Relaxed structures: Fm-3m Al(100) on P-3m1 Ti2O(01-11)

8 cells of Al(100) on 4 of Ti2O(01-11), with [01-1] along [1-213]; the film is strained by +2.0% and −0.4% in the plane and −0.7% along its normal. The learned potential PET-MAD placed the film on the substrate, for up to three pairs of terminations. DFT then relaxed up to 6 Å on each side of the interface, with the rest of the substrate held and the rest of the film rigid, and the same atoms of each slab alone.

The interface (Al48O24Ti48), relaxed in r2SCAN+rVV10:
120
Lattice="-1.4741 5.4488 0 -10.3184 -5.4488 0 0 0 38.4" pbc="T T F"
O -10.315 -4.791 7.28
O -8.841 0.658 7.28
O -5.893 0.658 7.28
O -2.945 0.658 7.28
Ti -8.84 -3.376 7.37
Ti -7.366 2.073 7.37
Ti -4.418 2.073 7.37
Ti -1.47 2.073 7.37
Ti -10.321 -0.86 7.615
Ti -7.373 -0.86 7.615
Ti -4.425 -0.86 7.615
Ti -2.951 4.588 7.615
Ti -10.318 -4.605 9.514
Ti -8.844 0.844 9.514
Ti -5.895 0.844 9.514
Ti -2.947 0.844 9.514
O -10.32 -0.68 9.678
O -7.372 -0.68 9.678
O -4.424 -0.68 9.678
O -1.475 -0.68 9.678
Ti -8.848 -2.188 9.808
Ti -5.9 -2.188 9.808
Ti -4.426 3.261 9.808
Ti -1.478 3.261 9.808
Ti -10.318 -0.322 11.769
Ti -7.37 -0.322 11.769
Ti -4.422 -0.322 11.769
Ti -1.474 -0.322 11.769
O -8.844 -1.86 11.902
O -5.896 -1.86 11.902
O -4.422 3.589 11.902
O -1.474 3.589 11.902
Ti -10.318 -3.404 12.046
Ti -7.37 -3.404 12.046
Ti -5.896 2.044 12.046
Ti -2.948 2.044 12.046
Ti -8.844 -1.512 14.014
Ti -5.896 -1.512 14.014
Ti -2.948 -1.512 14.014
Ti -1.474 3.937 14.014
O -10.321 -3.048 14.169
O -7.369 -3.049 14.167
O -5.894 2.401 14.177
O -2.948 2.401 14.18
Ti -8.841 -4.576 14.29
Ti -7.362 0.874 14.293
Ti -4.416 0.875 14.297
Ti -1.474 0.874 14.293
Ti -10.332 -2.714 16.292
Ti -7.378 -2.714 16.284
Ti -5.901 2.74 16.311
Ti -2.954 2.743 16.323
O -8.849 -4.248 16.415
O -7.369 1.2 16.42
O -4.421 1.211 16.443
O -1.483 1.214 16.444
Ti -8.841 -0.351 16.498
Ti -5.886 -0.356 16.507
Ti -2.951 -0.35 16.518
Ti -1.483 5.101 16.498
Ti -8.871 -3.996 18.534
O -8.848 -0.04 18.501
O -5.885 -0.031 18.489
O -2.95 -0.006 18.492
Ti -7.372 1.427 18.53
O -1.489 5.431 18.474
Ti -4.438 1.468 18.6
Ti -1.501 1.507 18.633
Ti -10.325 -1.47 18.808
Ti -7.353 -1.488 18.829
Ti -4.428 -1.459 18.912
Ti -2.958 4.036 18.886
Al -9.081 0.168 20.811
Al -8.781 -2.64 20.862
Al -5.767 -2.89 20.959
Al -3.241 0.222 21.04
Al -0.292 0.585 21.031
Al -4.3 2.836 21.015
Al -6.21 -0.137 21.067
Al -1.399 3.197 21.069
Al -4.457 -1.518 23.04
Al -7.249 -2.142 23.105
Al -5.152 1.22 23.133
Al -2.4 1.783 23.142
Al -3.128 4.511 23.055
Al -9.99 -2.964 23.181
Al -10.66 -0.237 23.157
Al -7.93 0.585 23.184
Al -8.206 -3.923 25.149
Al -6.179 -0.515 25.15
Al -3.435 0.148 25.145
Al -0.669 0.81 25.145
Al -6.907 2.231 25.135
Al -4.152 2.906 25.127
Al -1.399 3.562 25.139
Al -8.94 -1.202 25.155
Al -9.966 -2.902 27.15
Al -7.202 -2.221 27.15
Al -4.438 -1.54 27.15
Al -1.674 -0.859 27.15
Al -10.703 -0.178 27.15
Al -7.939 0.503 27.15
Al -5.175 1.184 27.15
Al -2.412 1.865 27.15
Al -8.218 -3.925 29.151
Al -8.955 -1.2 29.151
Al -6.191 -0.519 29.151
Al -3.427 0.162 29.151
Al -0.663 0.843 29.151
Al -6.928 2.205 29.151
Al -4.164 2.886 29.151
Al -1.4 3.567 29.151
Al -9.968 -2.904 31.17
Al -7.205 -2.223 31.17
Al -4.441 -1.542 31.17
Al -1.677 -0.861 31.17
Al -10.706 -0.18 31.17
Al -7.942 0.501 31.17
Al -5.178 1.182 31.17
Al -2.414 1.863 31.17

The strained slab of Fm-3m Al(100) alone (Al48), relaxed in r2SCAN+rVV10:
48
Lattice="-1.4741 5.4488 0 -10.3184 -5.4488 0 0 0 24" pbc="T T F"
Al -8.218 -3.909 6.897
Al -8.955 -1.184 6.897
Al -6.191 -0.503 6.897
Al -3.428 0.178 6.897
Al -0.664 0.859 6.897
Al -6.928 2.221 6.897
Al -4.165 2.902 6.897
Al -1.401 3.583 6.897
Al -9.969 -2.887 8.923
Al -7.205 -2.206 8.923
Al -4.441 -1.525 8.923
Al -1.677 -0.844 8.923
Al -10.706 -0.163 8.923
Al -7.942 0.518 8.923
Al -5.178 1.199 8.923
Al -2.414 1.881 8.923
Al -8.218 -3.909 10.979
Al -8.955 -1.185 10.979
Al -6.191 -0.504 10.979
Al -3.427 0.178 10.979
Al -0.663 0.859 10.979
Al -6.928 2.221 10.979
Al -4.164 2.902 10.979
Al -1.4 3.583 10.979
Al -9.967 -2.888 13.005
Al -7.204 -2.206 13.005
Al -4.44 -1.525 13.005
Al -1.676 -0.844 13.005
Al -10.705 -0.163 13.005
Al -7.941 0.518 13.005
Al -5.177 1.199 13.005
Al -2.413 1.88 13.005
Al -8.219 -3.91 15.006
Al -8.956 -1.185 15.006
Al -6.192 -0.504 15.006
Al -3.429 0.177 15.006
Al -0.665 0.858 15.006
Al -6.93 2.22 15.006
Al -4.166 2.901 15.006
Al -1.402 3.582 15.006
Al -9.97 -2.889 17.024
Al -7.206 -2.208 17.024
Al -4.442 -1.527 17.024
Al -1.678 -0.846 17.024
Al -10.707 -0.165 17.024
Al -7.943 0.516 17.024
Al -5.179 1.197 17.024
Al -2.415 1.878 17.024
